Relaxed surfaces of TaV5C4 (C2/m)

Miller indices refer to the conventional cell with roughly a = 12.9 Å, b = 3.0 Å, c = 5.9 Å, beta = 105.8°. A slab's termination, or an adsorbate's site, needn't be the most stable one. Unless it was free, the lattice is the bulk crystal's, which may come from another functional.

A (11-2) slab (16 C, 4 Ta and 20 V atoms), relaxed in RPBE:
40
Lattice="6.645 0 0 2.9162 7.9305 0 0 0 21.4165" pbc="T T F"
C 7.348 2.098 7.342
C 4.576 0.712 7.43
C 2.196 5.84 7.44
C 4.965 7.182 7.502
Ta 9.538 7.891 7.574
V 2.623 1.175 7.711
V 5.371 2.545 7.655
V 1.487 4.013 7.725
V 6.922 6.693 7.796
V 4.2 5.39 7.896
V 4.642 0.724 9.595
C 5.274 2.717 9.617
C 8.017 4.067 9.609
C 2.706 1.261 9.71
Ta 7.313 1.989 9.668
V 6.005 4.639 9.689
V 8.789 5.983 9.694
V 4.87 7.273 9.656
C 9.525 7.871 9.675
V 3.334 3.242 9.755
V 6.517 0.033 11.723
V 2.656 1.377 11.728
V 5.327 2.774 11.661
Ta 7.993 4.027 11.748
C 5.955 4.755 11.707
C 8.697 6.075 11.741
C 7.289 1.949 11.807
C 3.387 3.299 11.8
V 4.019 5.292 11.821
V 6.708 6.673 11.76
V 4.461 0.626 13.52
V 4.655 7.253 13.621
V 7.174 2.003 13.691
V 6.038 4.84 13.705
V 3.29 3.47 13.762
Ta 8.684 6.055 13.843
C 6.612 6.764 13.915
C 6.465 0.176 13.976
C 4.085 5.303 13.986
C 7.958 3.918 14.075

A (11-2) slab with N added as an adsorbate (16 C, 1 N, 4 Ta and 20 V atoms), relaxed in RPBE with the first 20 atoms held:
41
Lattice="6.645 0 0 2.9162 7.9305 0 0 0 21.4165" pbc="T T F"
C 7.348 2.098 6.092
C 4.576 0.712 6.18
C 2.196 5.84 6.19
C 4.965 7.182 6.252
Ta 9.538 7.891 6.324
V 5.371 2.545 6.405
V 2.623 1.175 6.461
V 1.487 4.013 6.475
V 6.922 6.693 6.546
V 4.2 5.39 6.646
V 4.642 0.724 8.345
Ta 7.313 1.989 8.418
C 5.274 2.717 8.367
C 8.017 4.067 8.359
V 6.005 4.639 8.439
V 8.789 5.983 8.444
V 4.87 7.273 8.406
C 9.525 7.871 8.425
C 2.706 1.261 8.46
V 3.334 3.242 8.505
V 5.327 2.764 10.401
V 6.564 0.014 10.476
V 2.643 1.388 10.512
C 3.39 3.321 10.536
Ta 7.993 4.042 10.487
C 5.964 4.745 10.467
C 8.717 6.076 10.494
V 6.71 6.668 10.508
C 7.274 1.957 10.569
V 4.042 5.285 10.592
V 4.44 0.602 12.345
V 0.78 1.919 12.478
V 3.216 3.351 12.503
V 6.061 4.827 12.463
V 4.756 7.334 12.463
N 2.639 1.364 12.637
Ta 8.764 6.045 12.584
C 6.684 6.688 12.644
C 6.495 0.171 12.724
C 4.117 5.246 12.741
C 7.941 3.947 12.789

A (11-2) slab with H added as an adsorbate (20 C, 1 H, 5 Ta and 25 V atoms), relaxed in r2SCAN with the first 30 atoms held:
51
Lattice="6.5809 0 0 2.9274 7.8499 0 0 0 23.4498" pbc="T T F"
C 7.276 2.082 6.103
C 4.532 0.715 6.184
C 2.22 5.77 6.184
C 4.963 7.107 6.243
Ta 9.49 7.806 6.31
V 5.318 2.535 6.414
V 2.596 1.168 6.459
V 1.486 3.973 6.461
V 6.899 6.627 6.548
V 4.219 5.311 6.619
V 4.602 0.705 8.32
C 7.938 4.022 8.325
Ta 7.245 1.958 8.415
C 5.225 2.676 8.371
V 5.942 4.582 8.423
V 8.732 5.912 8.405
V 4.864 7.198 8.379
C 9.48 7.777 8.403
C 2.687 1.245 8.454
V 3.304 3.201 8.485
V 5.282 2.725 10.39
C 5.883 4.691 10.433
C 8.591 6.024 10.397
V 6.448 0.041 10.475
V 2.64 1.335 10.452
C 3.359 3.24 10.517
Ta 7.911 3.966 10.475
V 6.602 6.597 10.498
C 7.232 1.908 10.553
V 3.96 5.207 10.56
C 6.341 0.156 12.547
V 7.075 2.028 12.545
V 3.308 3.343 12.533
V 5.935 4.732 12.46
Ta 8.582 5.972 12.534
C 6.557 6.681 12.492
V 4.366 0.726 12.559
C 7.886 3.909 12.625
C 4.018 5.255 12.583
V 4.641 7.225 12.623
V 2.338 1.309 14.364
V 5.031 2.656 14.462
V 7.78 3.952 14.487
V 6.656 6.775 14.483
Ta 6.333 0.129 14.633
V 3.935 5.368 14.561
C 4.284 0.843 14.693
C 4.71 7.204 14.739
C 7.031 2.161 14.768
C 8.556 5.848 14.835
H 4.566 4.024 15.524

A (11-2) slab with H added as an adsorbate (20 C, 1 H, 5 Ta and 25 V atoms), relaxed in r2SCAN with the first 30 atoms held:
51
Lattice="6.5809 0 0 2.9274 7.8499 0 0 0 23.4498" pbc="T T F"
C 7.276 2.082 6.103
C 4.532 0.715 6.184
C 2.22 5.77 6.184
C 4.963 7.107 6.243
Ta 9.49 7.806 6.31
V 5.318 2.535 6.414
V 2.596 1.168 6.459
V 1.486 3.973 6.461
V 6.899 6.627 6.548
V 4.219 5.311 6.619
V 4.602 0.705 8.32
C 7.938 4.022 8.325
Ta 7.245 1.958 8.415
C 5.225 2.676 8.371
V 5.942 4.582 8.423
V 8.732 5.912 8.405
V 4.864 7.198 8.379
C 9.48 7.777 8.403
C 2.687 1.245 8.454
V 3.304 3.201 8.485
V 5.282 2.725 10.39
C 5.883 4.691 10.433
C 8.591 6.024 10.397
V 6.448 0.041 10.475
V 2.64 1.335 10.452
C 3.359 3.24 10.517
Ta 7.911 3.966 10.475
V 6.602 6.597 10.498
C 7.232 1.908 10.553
V 3.96 5.207 10.56
V 7.095 2.02 12.545
V 3.289 3.354 12.541
V 5.937 4.731 12.46
Ta 8.579 5.976 12.531
C 6.558 6.681 12.498
C 6.347 0.154 12.55
V 4.377 0.723 12.565
C 7.873 3.915 12.621
C 4.018 5.263 12.571
V 4.646 7.229 12.631
V 2.361 1.295 14.409
V 5.04 2.617 14.351
H 3.186 3.358 14.535
V 7.778 3.955 14.49
V 3.922 5.375 14.53
V 6.659 6.759 14.492
Ta 6.346 0.117 14.639
C 4.294 0.813 14.709
C 7.035 2.156 14.765
C 8.547 5.85 14.846
C 4.721 7.202 14.761

A (11-2) slab with Cl added as an adsorbate (20 C, 1 Cl, 5 Ta and 25 V atoms), relaxed in r2SCAN with the first 30 atoms held:
51
Lattice="6.5809 0 0 2.9274 7.8499 0 0 0 23.4498" pbc="T T F"
C 7.276 2.082 6.103
C 4.532 0.715 6.184
C 2.22 5.77 6.184
C 4.963 7.107 6.243
Ta 9.49 7.806 6.31
V 5.318 2.535 6.414
V 2.596 1.168 6.459
V 1.486 3.973 6.461
V 6.899 6.627 6.548
V 4.219 5.311 6.619
V 4.602 0.705 8.32
C 7.938 4.022 8.325
Ta 7.245 1.958 8.415
C 5.225 2.676 8.371
V 5.942 4.582 8.423
V 8.732 5.912 8.405
V 4.864 7.198 8.379
C 9.48 7.777 8.403
C 2.687 1.245 8.454
V 3.304 3.201 8.485
V 5.282 2.725 10.39
C 5.883 4.691 10.433
C 8.591 6.024 10.397
V 6.448 0.041 10.475
V 2.64 1.335 10.452
C 3.359 3.24 10.517
Ta 7.911 3.966 10.475
V 6.602 6.597 10.498
C 7.232 1.908 10.553
V 3.96 5.207 10.56
C 6.335 0.16 12.539
V 4.36 0.728 12.55
V 7.064 2.029 12.534
V 3.316 3.345 12.548
V 5.929 4.737 12.472
Ta 8.58 5.976 12.53
C 6.553 6.684 12.486
C 7.887 3.911 12.625
C 4.016 5.26 12.595
V 4.636 7.228 12.614
V 2.333 1.31 14.327
V 5.033 2.629 14.532
V 7.77 3.956 14.476
V 6.648 6.791 14.469
Ta 6.327 0.136 14.623
V 3.912 5.413 14.59
C 4.279 0.844 14.692
C 7.038 2.153 14.75
C 4.702 7.225 14.733
C 8.544 5.868 14.823
Cl 4.673 4.062 16.367

A (11-2) slab with N added as an adsorbate (20 C, 1 N, 5 Ta and 25 V atoms), relaxed in r2SCAN with the first 30 atoms held:
51
Lattice="6.5809 0 0 2.9274 7.8499 0 0 0 23.4498" pbc="T T F"
C 7.276 2.082 6.103
C 4.532 0.715 6.184
C 2.22 5.77 6.184
C 4.963 7.107 6.243
Ta 9.49 7.806 6.31
V 5.318 2.535 6.414
V 2.596 1.168 6.459
V 1.486 3.973 6.461
V 6.899 6.627 6.548
V 4.219 5.311 6.619
V 4.602 0.705 8.32
C 7.938 4.022 8.325
Ta 7.245 1.958 8.415
C 5.225 2.676 8.371
V 5.942 4.582 8.423
V 8.732 5.912 8.405
V 4.864 7.198 8.379
C 9.48 7.777 8.403
C 2.687 1.245 8.454
V 3.304 3.201 8.485
V 5.282 2.725 10.39
C 5.883 4.691 10.433
C 8.591 6.024 10.397
V 6.448 0.041 10.475
V 2.64 1.335 10.452
C 3.359 3.24 10.517
Ta 7.911 3.966 10.475
V 6.602 6.597 10.498
C 7.232 1.908 10.553
V 3.96 5.207 10.56
V 7.15 1.998 12.548
V 5.94 4.723 12.459
Ta 8.583 5.989 12.521
C 6.572 6.681 12.503
C 6.376 0.15 12.551
V 4.393 0.737 12.567
V 3.28 3.353 12.563
C 7.864 3.923 12.632
C 4.024 5.272 12.57
V 4.671 7.219 12.644
V 5.039 2.589 14.361
V 2.46 1.391 14.468
V 8.003 3.89 14.516
V 3.852 5.289 14.529
V 6.673 6.754 14.491
Ta 6.42 0.114 14.627
C 4.363 0.75 14.68
N 3.255 3.333 14.656
C 7.068 2.158 14.757
C 8.532 5.885 14.809
C 4.75 7.166 14.761

A (11-2) slab with H added as an adsorbate (16 C, 1 H, 4 Ta and 20 V atoms), relaxed in RPBE with the first 20 atoms held:
41
Lattice="6.645 0 0 2.9162 7.9305 0 0 0 21.4165" pbc="T T F"
C 7.348 2.098 6.092
C 4.576 0.712 6.18
C 2.196 5.84 6.19
C 4.965 7.182 6.252
Ta 9.538 7.891 6.324
V 5.371 2.545 6.405
V 2.623 1.175 6.461
V 1.487 4.013 6.475
V 6.922 6.693 6.546
V 4.2 5.39 6.646
V 4.642 0.724 8.345
Ta 7.313 1.989 8.418
C 5.274 2.717 8.367
C 8.017 4.067 8.359
V 6.005 4.639 8.439
V 8.789 5.983 8.444
V 4.87 7.273 8.406
C 9.525 7.871 8.425
C 2.706 1.261 8.46
V 3.334 3.242 8.505
V 5.326 2.773 10.408
V 6.497 0.041 10.474
V 2.668 1.366 10.476
Ta 7.996 4.026 10.498
C 5.954 4.75 10.456
C 8.689 6.08 10.493
V 6.691 6.668 10.504
C 7.295 1.946 10.557
C 3.388 3.295 10.555
V 4.015 5.288 10.568
V 4.641 7.254 12.346
V 4.452 0.677 12.436
V 7.196 1.994 12.442
V 3.3 3.431 12.539
V 6.041 4.849 12.45
Ta 8.677 6.057 12.586
C 6.459 0.177 12.729
C 4.078 5.288 12.715
C 6.608 6.782 12.655
C 7.964 3.913 12.814
H 3.955 2.065 13.504

A (11-2) slab with H added as an adsorbate (16 C, 1 H, 4 Ta and 20 V atoms), relaxed in RPBE with the first 20 atoms held:
41
Lattice="6.645 0 0 2.9162 7.9305 0 0 0 21.4165" pbc="T T F"
C 7.348 2.098 6.092
C 4.576 0.712 6.18
C 2.196 5.84 6.19
C 4.965 7.182 6.252
Ta 9.538 7.891 6.324
V 5.371 2.545 6.405
V 2.623 1.175 6.461
V 1.487 4.013 6.475
V 6.922 6.693 6.546
V 4.2 5.39 6.646
V 4.642 0.724 8.345
Ta 7.313 1.989 8.418
C 5.274 2.717 8.367
C 8.017 4.067 8.359
V 6.005 4.639 8.439
V 8.789 5.983 8.444
V 4.87 7.273 8.406
C 9.525 7.871 8.425
C 2.706 1.261 8.46
V 3.334 3.242 8.505
V 5.326 2.775 10.408
V 6.524 0.032 10.473
V 2.648 1.384 10.489
C 3.387 3.308 10.54
Ta 7.992 4.03 10.495
C 5.955 4.751 10.459
C 8.699 6.076 10.493
V 6.708 6.666 10.509
C 7.279 1.954 10.554
V 4.022 5.293 10.573
V 4.471 0.618 12.287
V 7.195 1.997 12.441
V 4.667 7.246 12.388
H 2.554 1.35 12.495
V 3.284 3.457 12.504
V 6.047 4.838 12.456
Ta 8.694 6.05 12.593
C 6.47 0.171 12.726
C 4.092 5.29 12.735
C 6.623 6.752 12.671
C 7.958 3.919 12.823

A (11-2) slab with OH added as an adsorbate (16 C, 1 H, 1 O, 4 Ta and 20 V atoms), relaxed in RPBE with the first 20 atoms held:
42
Lattice="6.645 0 0 2.9162 7.9305 0 0 0 21.4165" pbc="T T F"
C 7.348 2.098 6.092
C 4.576 0.712 6.18
C 2.196 5.84 6.19
C 4.965 7.182 6.252
Ta 9.538 7.891 6.324
V 5.371 2.545 6.405
V 2.623 1.175 6.461
V 1.487 4.013 6.475
V 6.922 6.693 6.546
V 4.2 5.39 6.646
V 4.642 0.724 8.345
Ta 7.313 1.989 8.418
C 5.274 2.717 8.367
C 8.017 4.067 8.359
V 6.005 4.639 8.439
V 8.789 5.983 8.444
V 4.87 7.273 8.406
C 9.525 7.871 8.425
C 2.706 1.261 8.46
V 3.334 3.242 8.505
V 5.324 2.772 10.414
V 6.487 0.039 10.463
V 2.687 1.357 10.486
Ta 8.001 4.025 10.497
C 5.952 4.746 10.452
C 8.681 6.081 10.489
V 6.678 6.663 10.499
C 7.303 1.941 10.552
C 3.391 3.296 10.568
V 4.011 5.29 10.569
V 4.63 7.241 12.313
V 7.186 1.998 12.422
V 6.038 4.85 12.442
V 4.437 0.676 12.556
V 3.281 3.443 12.578
Ta 8.666 6.062 12.582
C 6.445 0.18 12.728
C 4.067 5.284 12.726
C 6.601 6.782 12.653
C 7.95 3.919 12.807
O 3.928 2.049 13.912
H 4.687 2.369 14.427

A (11-2) slab with OH added as an adsorbate (16 C, 1 H, 1 O, 4 Ta and 20 V atoms), relaxed in RPBE with the first 20 atoms held:
42
Lattice="6.645 0 0 2.9162 7.9305 0 0 0 21.4165" pbc="T T F"
C 7.348 2.098 6.092
C 4.576 0.712 6.18
C 2.196 5.84 6.19
C 4.965 7.182 6.252
Ta 9.538 7.891 6.324
V 5.371 2.545 6.405
V 2.623 1.175 6.461
V 1.487 4.013 6.475
V 6.922 6.693 6.546
V 4.2 5.39 6.646
V 4.642 0.724 8.345
Ta 7.313 1.989 8.418
C 5.274 2.717 8.367
C 8.017 4.067 8.359
V 6.005 4.639 8.439
V 8.789 5.983 8.444
V 4.87 7.273 8.406
C 9.525 7.871 8.425
C 2.706 1.261 8.46
V 3.334 3.242 8.505
V 5.322 2.772 10.419
V 6.487 0.042 10.465
V 2.678 1.36 10.482
Ta 8 4.029 10.495
C 5.952 4.748 10.45
C 8.683 6.084 10.488
V 6.679 6.666 10.5
C 7.301 1.945 10.551
C 3.387 3.297 10.567
V 4.011 5.287 10.568
V 4.637 7.254 12.304
V 7.168 2.008 12.423
V 6.041 4.859 12.441
V 4.447 0.683 12.558
V 3.28 3.443 12.576
Ta 8.672 6.064 12.58
C 6.45 0.181 12.716
C 4.069 5.288 12.709
C 6.606 6.795 12.666
C 7.953 3.92 12.813
O 3.881 2.032 13.918
H 3.112 1.705 14.417
